Relaxed structures from a DFT study of CH2C(CH)CH2O adsorbed on Ru(10-15)

They can include metastable forms and reference structures, such as a clean host or a free molecule. Learned potentials proposed many of the starting structures, and made any amorphous part.

A slab (C4H5ORu80), relaxed in rev-vdW-DF2 with the first 40 atoms held:
90
Lattice="12.5651 0 0 -1.1695 10.7792 0 0 0 25" pbc="T T F"
Ru 6.883 0.747 6
Ru 6.591 3.442 6
Ru 6.299 6.136 6
Ru 6.006 8.831 6
Ru 0.308 0.034 6.134
Ru 0.016 2.728 6.134
Ru -0.276 5.423 6.134
Ru -0.569 8.118 6.134
Ru 4.544 1.856 6.803
Ru 4.252 4.551 6.803
Ru 3.96 7.246 6.803
Ru 3.667 9.941 6.803
Ru 10.535 1.143 6.937
Ru 10.242 3.838 6.937
Ru 9.95 6.533 6.937
Ru 9.657 9.227 6.937
Ru 2.498 0.271 7.607
Ru 2.205 2.966 7.607
Ru 1.913 5.661 7.607
Ru 1.621 8.355 7.607
Ru 8.196 2.252 7.741
Ru 7.903 4.947 7.741
Ru 7.611 7.642 7.741
Ru 7.318 10.337 7.741
Ru 0.159 1.381 8.411
Ru -0.134 4.075 8.411
Ru -0.426 6.77 8.411
Ru -0.718 9.465 8.411
Ru 6.149 0.667 8.544
Ru 5.857 3.362 8.544
Ru 5.564 6.057 8.544
Ru 5.272 8.752 8.544
Ru 10.385 2.49 9.214
Ru 10.092 5.185 9.214
Ru 9.8 7.88 9.214
Ru 9.508 10.574 9.214
Ru 3.81 1.777 9.348
Ru 3.518 4.471 9.348
Ru 3.225 7.166 9.348
Ru 2.933 9.861 9.348
Ru 8.344 0.906 10.002
Ru 8.057 3.603 10.01
Ru 7.761 6.295 10.012
Ru 7.467 8.987 10.01
Ru 1.761 0.19 10.11
Ru 1.476 2.889 10.111
Ru 1.178 5.579 10.108
Ru 0.888 8.274 10.111
Ru 5.988 2.026 10.811
Ru 5.714 4.71 10.794
Ru 5.413 7.401 10.78
Ru 5.12 10.087 10.787
Ru 11.969 1.301 10.931
Ru 11.677 3.994 10.936
Ru 11.386 6.689 10.932
Ru 11.096 9.381 10.931
Ru 3.91 0.442 11.605
Ru 3.057 8.49 11.62
Ru 9.62 2.408 11.744
Ru 3.651 3.108 11.664
Ru 9.336 5.105 11.743
Ru 3.333 5.806 11.652
Ru 9.049 7.794 11.735
Ru 8.756 10.495 11.727
Ru 1.58 1.536 12.318
Ru 1.278 4.226 12.327
Ru 1.001 6.92 12.318
Ru 0.71 9.617 12.315
Ru 7.587 0.845 12.435
Ru 7.257 3.516 12.478
Ru 6.954 6.203 12.473
Ru 6.694 8.944 12.51
Ru 11.886 2.65 13.078
Ru 11.598 5.353 13.08
Ru 11.305 8.044 13.077
Ru 11.017 10.735 13.075
Ru 5.044 4.626 13.226
Ru 5.341 1.983 13.31
Ru 4.724 7.283 13.286
Ru 4.364 9.994 13.276
C 7.057 9.298 14.635
H 7.763 10.111 14.839
O 5.345 0.609 14.851
H 7.457 8.318 14.93
C 4.674 8.537 14.866
C 5.676 9.545 15.043
H 3.797 8.504 15.531
C 6.431 0.097 15.679
H 7.266 0.815 15.688
H 4.872 10.758 16.706

A slab (C4H5ORu80), relaxed in rev-vdW-DF2 with the first 40 atoms held:
90
Lattice="12.5651 0 0 -1.1695 10.7792 0 0 0 25" pbc="T T F"
Ru 6.883 0.747 6
Ru 6.591 3.442 6
Ru 6.299 6.136 6
Ru 6.006 8.831 6
Ru 0.308 0.034 6.134
Ru 0.016 2.728 6.134
Ru -0.276 5.423 6.134
Ru -0.569 8.118 6.134
Ru 4.544 1.856 6.803
Ru 4.252 4.551 6.803
Ru 3.96 7.246 6.803
Ru 3.667 9.941 6.803
Ru 10.535 1.143 6.937
Ru 10.242 3.838 6.937
Ru 9.95 6.533 6.937
Ru 9.657 9.227 6.937
Ru 2.498 0.271 7.607
Ru 2.205 2.966 7.607
Ru 1.913 5.661 7.607
Ru 1.621 8.355 7.607
Ru 8.196 2.252 7.741
Ru 7.903 4.947 7.741
Ru 7.611 7.642 7.741
Ru 7.318 10.337 7.741
Ru 0.159 1.381 8.411
Ru -0.134 4.075 8.411
Ru -0.426 6.77 8.411
Ru -0.718 9.465 8.411
Ru 6.149 0.667 8.544
Ru 5.857 3.362 8.544
Ru 5.564 6.057 8.544
Ru 5.272 8.752 8.544
Ru 10.385 2.49 9.214
Ru 10.092 5.185 9.214
Ru 9.8 7.88 9.214
Ru 9.508 10.574 9.214
Ru 3.81 1.777 9.348
Ru 3.518 4.471 9.348
Ru 3.225 7.166 9.348
Ru 2.933 9.861 9.348
Ru 8.35 0.902 10.015
Ru 8.048 3.6 10.023
Ru 7.757 6.296 10.013
Ru 7.465 8.991 10.005
Ru 1.768 0.189 10.116
Ru 1.476 2.884 10.114
Ru 1.18 5.582 10.112
Ru 0.894 8.274 10.12
Ru 6.001 2.03 10.802
Ru 5.689 4.721 10.77
Ru 5.425 7.41 10.798
Ru 5.12 10.084 10.804
Ru 11.981 1.308 10.949
Ru 11.382 6.68 10.941
Ru 11.095 9.386 10.94
Ru 11.672 3.995 10.957
Ru 3.935 0.415 11.637
Ru 3.638 3.135 11.643
Ru 3.06 8.521 11.645
Ru 9.343 5.13 11.7
Ru 3.342 5.812 11.656
Ru 9.042 7.803 11.731
Ru 8.776 10.466 11.711
Ru 9.621 2.385 11.769
Ru 1.624 1.536 12.315
Ru 1.29 4.228 12.322
Ru 0.981 6.91 12.327
Ru 0.675 9.626 12.332
Ru 7.542 0.821 12.505
Ru 6.965 6.199 12.468
Ru 6.683 8.891 12.473
Ru 7.301 3.508 12.561
Ru 11.623 5.358 13.131
Ru 11.305 8.033 13.087
Ru 11.042 10.771 13.131
Ru 5.252 1.937 13.236
Ru 11.936 2.653 13.168
Ru 5.041 4.624 13.226
Ru 4.735 7.326 13.228
Ru 4.431 10.016 13.239
C 8.628 2.436 13.719
H 8.13 1.483 14.198
C 9.887 2.586 14.4
H 9.99 4.737 14.427
C 10.627 3.827 14.605
O 11.788 1.17 14.776
H 9.818 0.496 15.016
C 10.431 1.394 15.194
H 11.183 3.876 15.549
H 10.435 1.617 16.278

A slab (C4H5ORu80), relaxed in rev-vdW-DF2 with the first 40 atoms held:
90
Lattice="12.5651 0 0 -1.1695 10.7792 0 0 0 25" pbc="T T F"
Ru 6.883 0.747 6
Ru 6.591 3.442 6
Ru 6.299 6.136 6
Ru 6.006 8.831 6
Ru 0.308 0.034 6.134
Ru 0.016 2.728 6.134
Ru -0.276 5.423 6.134
Ru -0.569 8.118 6.134
Ru 4.544 1.856 6.803
Ru 4.252 4.551 6.803
Ru 3.96 7.246 6.803
Ru 3.667 9.941 6.803
Ru 10.535 1.143 6.937
Ru 10.242 3.838 6.937
Ru 9.95 6.533 6.937
Ru 9.657 9.227 6.937
Ru 2.498 0.271 7.607
Ru 2.205 2.966 7.607
Ru 1.913 5.661 7.607
Ru 1.621 8.355 7.607
Ru 8.196 2.252 7.741
Ru 7.903 4.947 7.741
Ru 7.611 7.642 7.741
Ru 7.318 10.337 7.741
Ru 0.159 1.381 8.411
Ru -0.134 4.075 8.411
Ru -0.426 6.77 8.411
Ru -0.718 9.465 8.411
Ru 6.149 0.667 8.544
Ru 5.857 3.362 8.544
Ru 5.564 6.057 8.544
Ru 5.272 8.752 8.544
Ru 10.385 2.49 9.214
Ru 10.092 5.185 9.214
Ru 9.8 7.88 9.214
Ru 9.508 10.574 9.214
Ru 3.81 1.777 9.348
Ru 3.518 4.471 9.348
Ru 3.225 7.166 9.348
Ru 2.933 9.861 9.348
Ru 8.347 0.902 10.014
Ru 8.05 3.597 10.015
Ru 7.77 6.297 10.017
Ru 7.463 8.992 10.001
Ru 1.768 0.193 10.112
Ru 1.478 2.885 10.115
Ru 1.187 5.58 10.114
Ru 0.88 8.274 10.111
Ru 5.431 7.405 10.75
Ru 6.001 2.014 10.794
Ru 5.709 4.701 10.805
Ru 5.129 10.094 10.802
Ru 11.971 1.299 10.932
Ru 11.678 3.991 10.934
Ru 11.386 6.683 10.936
Ru 11.094 9.385 10.93
Ru 3.925 0.434 11.65
Ru 3.346 5.796 11.644
Ru 3.001 8.533 11.607
Ru 9.627 2.406 11.74
Ru 3.642 3.13 11.666
Ru 9.335 5.1 11.738
Ru 9.07 7.806 11.714
Ru 8.737 10.484 11.757
Ru 1.578 1.528 12.328
Ru 1.283 4.228 12.325
Ru 0.995 6.921 12.319
Ru 0.693 9.62 12.326
Ru 7.546 0.786 12.476
Ru 7.244 3.501 12.479
Ru 7.018 6.163 12.48
Ru 6.738 8.925 12.532
Ru 11.886 2.653 13.078
Ru 11.595 5.345 13.084
Ru 11.307 8.04 13.079
Ru 11.002 10.739 13.078
Ru 5.328 1.92 13.226
Ru 4.604 7.325 13.192
Ru 5.014 4.626 13.342
Ru 4.374 10.06 13.263
C 6.64 7.598 14.11
H 7.507 6.87 14.317
C 5.563 7.481 15.066
C 4.588 8.561 15.055
H 5.053 9.594 15.14
O 5.106 5.037 15.216
H 3.7 8.458 15.686
C 5.411 6.232 15.928
H 6.351 6.065 16.489
H 4.603 6.393 16.664

A slab (C4H5ORu80), relaxed in rev-vdW-DF2 with the first 40 atoms held:
90
Lattice="12.5651 0 0 -1.1695 10.7792 0 0 0 25" pbc="T T F"
Ru 6.883 0.747 6
Ru 6.591 3.442 6
Ru 6.299 6.136 6
Ru 6.006 8.831 6
Ru 0.308 0.034 6.134
Ru 0.016 2.728 6.134
Ru -0.276 5.423 6.134
Ru -0.569 8.118 6.134
Ru 4.544 1.856 6.803
Ru 4.252 4.551 6.803
Ru 3.96 7.246 6.803
Ru 3.667 9.941 6.803
Ru 10.535 1.143 6.937
Ru 10.242 3.838 6.937
Ru 9.95 6.533 6.937
Ru 9.657 9.227 6.937
Ru 2.498 0.271 7.607
Ru 2.205 2.966 7.607
Ru 1.913 5.661 7.607
Ru 1.621 8.355 7.607
Ru 8.196 2.252 7.741
Ru 7.903 4.947 7.741
Ru 7.611 7.642 7.741
Ru 7.318 10.337 7.741
Ru 0.159 1.381 8.411
Ru -0.134 4.075 8.411
Ru -0.426 6.77 8.411
Ru -0.718 9.465 8.411
Ru 6.149 0.667 8.544
Ru 5.857 3.362 8.544
Ru 5.564 6.057 8.544
Ru 5.272 8.752 8.544
Ru 10.385 2.49 9.214
Ru 10.092 5.185 9.214
Ru 9.8 7.88 9.214
Ru 9.508 10.574 9.214
Ru 3.81 1.777 9.348
Ru 3.518 4.471 9.348
Ru 3.225 7.166 9.348
Ru 2.933 9.861 9.348
Ru 8.34 0.904 10.006
Ru 8.049 3.597 10.007
Ru 7.751 6.292 10.002
Ru 7.475 8.985 9.998
Ru 1.769 0.196 10.113
Ru 1.474 2.879 10.118
Ru 1.185 5.588 10.119
Ru 0.887 8.273 10.112
Ru 5.971 2.022 10.774
Ru 5.712 4.712 10.798
Ru 5.418 7.39 10.794
Ru 5.131 10.107 10.801
Ru 11.682 3.998 10.931
Ru 11.388 6.698 10.948
Ru 11.084 9.388 10.94
Ru 11.974 1.295 10.963
Ru 3.345 5.815 11.65
Ru 3.042 8.51 11.65
Ru 3.932 0.423 11.665
Ru 9.642 2.439 11.712
Ru 3.641 3.118 11.655
Ru 9.329 5.107 11.735
Ru 9.053 7.77 11.694
Ru 8.723 10.501 11.789
Ru 1.566 1.522 12.341
Ru 1.289 4.229 12.322
Ru 0.97 6.931 12.338
Ru 0.705 9.628 12.31
Ru 7.614 0.847 12.506
Ru 7.259 3.509 12.464
Ru 6.976 6.179 12.466
Ru 6.678 8.866 12.533
Ru 11.914 2.692 13.091
Ru 11.597 5.33 13.085
Ru 11.282 8.065 13.123
Ru 11.014 10.714 13.135
Ru 5.328 1.931 13.223
Ru 5.032 4.62 13.23
Ru 4.689 7.278 13.225
Ru 4.431 10.029 13.255
C 9.134 0.251 13.772
H 9.795 0.965 14.298
C 7.809 9.717 14.359
O 10.28 9.256 14.499
C 6.483 9.202 14.654
H 5.743 9.997 14.958
C 8.99 9.074 15.083
H 8.807 7.995 15.219
H 6.416 8.311 15.292
H 9.03 9.548 16.086

A slab (C4H5ORu80), relaxed in rev-vdW-DF2 with the first 40 atoms held:
90
Lattice="12.5651 0 0 -1.1695 10.7792 0 0 0 25" pbc="T T F"
Ru 6.883 0.747 6
Ru 6.591 3.442 6
Ru 6.299 6.136 6
Ru 6.006 8.831 6
Ru 0.308 0.034 6.134
Ru 0.016 2.728 6.134
Ru -0.276 5.423 6.134
Ru -0.569 8.118 6.134
Ru 4.544 1.856 6.803
Ru 4.252 4.551 6.803
Ru 3.96 7.246 6.803
Ru 3.667 9.941 6.803
Ru 10.535 1.143 6.937
Ru 10.242 3.838 6.937
Ru 9.95 6.533 6.937
Ru 9.657 9.227 6.937
Ru 2.498 0.271 7.607
Ru 2.205 2.966 7.607
Ru 1.913 5.661 7.607
Ru 1.621 8.355 7.607
Ru 8.196 2.252 7.741
Ru 7.903 4.947 7.741
Ru 7.611 7.642 7.741
Ru 7.318 10.337 7.741
Ru 0.159 1.381 8.411
Ru -0.134 4.075 8.411
Ru -0.426 6.77 8.411
Ru -0.718 9.465 8.411
Ru 6.149 0.667 8.544
Ru 5.857 3.362 8.544
Ru 5.564 6.057 8.544
Ru 5.272 8.752 8.544
Ru 10.385 2.49 9.214
Ru 10.092 5.185 9.214
Ru 9.8 7.88 9.214
Ru 9.508 10.574 9.214
Ru 3.81 1.777 9.348
Ru 3.518 4.471 9.348
Ru 3.225 7.166 9.348
Ru 2.933 9.861 9.348
Ru 8.345 0.906 10.014
Ru 8.058 3.607 10.01
Ru 7.764 6.307 10.01
Ru 7.464 8.987 9.981
Ru 1.769 0.192 10.108
Ru 1.473 2.895 10.111
Ru 1.179 5.575 10.124
Ru 0.889 8.279 10.119
Ru 5.996 2.024 10.795
Ru 5.71 4.706 10.797
Ru 5.41 7.402 10.805
Ru 5.118 10.099 10.803
Ru 11.984 1.292 10.946
Ru 11.124 9.371 10.928
Ru 11.674 3.977 10.967
Ru 11.376 6.696 10.955
Ru 3.935 0.426 11.646
Ru 3.638 3.131 11.639
Ru 3.351 5.821 11.644
Ru 3.054 8.507 11.632
Ru 9.627 2.406 11.725
Ru 9.335 5.116 11.739
Ru 8.767 10.536 11.736
Ru 9.07 7.783 11.81
Ru 1.648 1.563 12.303
Ru 1.259 4.21 12.34
Ru 0.992 6.915 12.344
Ru 0.714 9.636 12.333
Ru 7.514 0.854 12.474
Ru 7.266 3.517 12.471
Ru 6.945 6.176 12.479
Ru 6.658 8.915 12.522
Ru 11.894 2.599 13.138
Ru 11.598 5.339 13.102
Ru 11.413 8.066 13.132
Ru 11.067 10.762 13.119
Ru 5.312 1.948 13.234
Ru 5.022 4.639 13.233
Ru 4.715 7.32 13.237
Ru 4.413 10.04 13.236
C 8.623 9.172 13.319
H 7.589 9.019 14.022
C 9.631 9.514 14.354
O 11.615 0.998 14.745
C 10.353 8.369 14.938
H 9.6 0.454 14.96
H 9.755 7.459 15.093
C 10.61 0.048 15.162
H 11.014 8.605 15.782
H 9.568 10.654 16.244
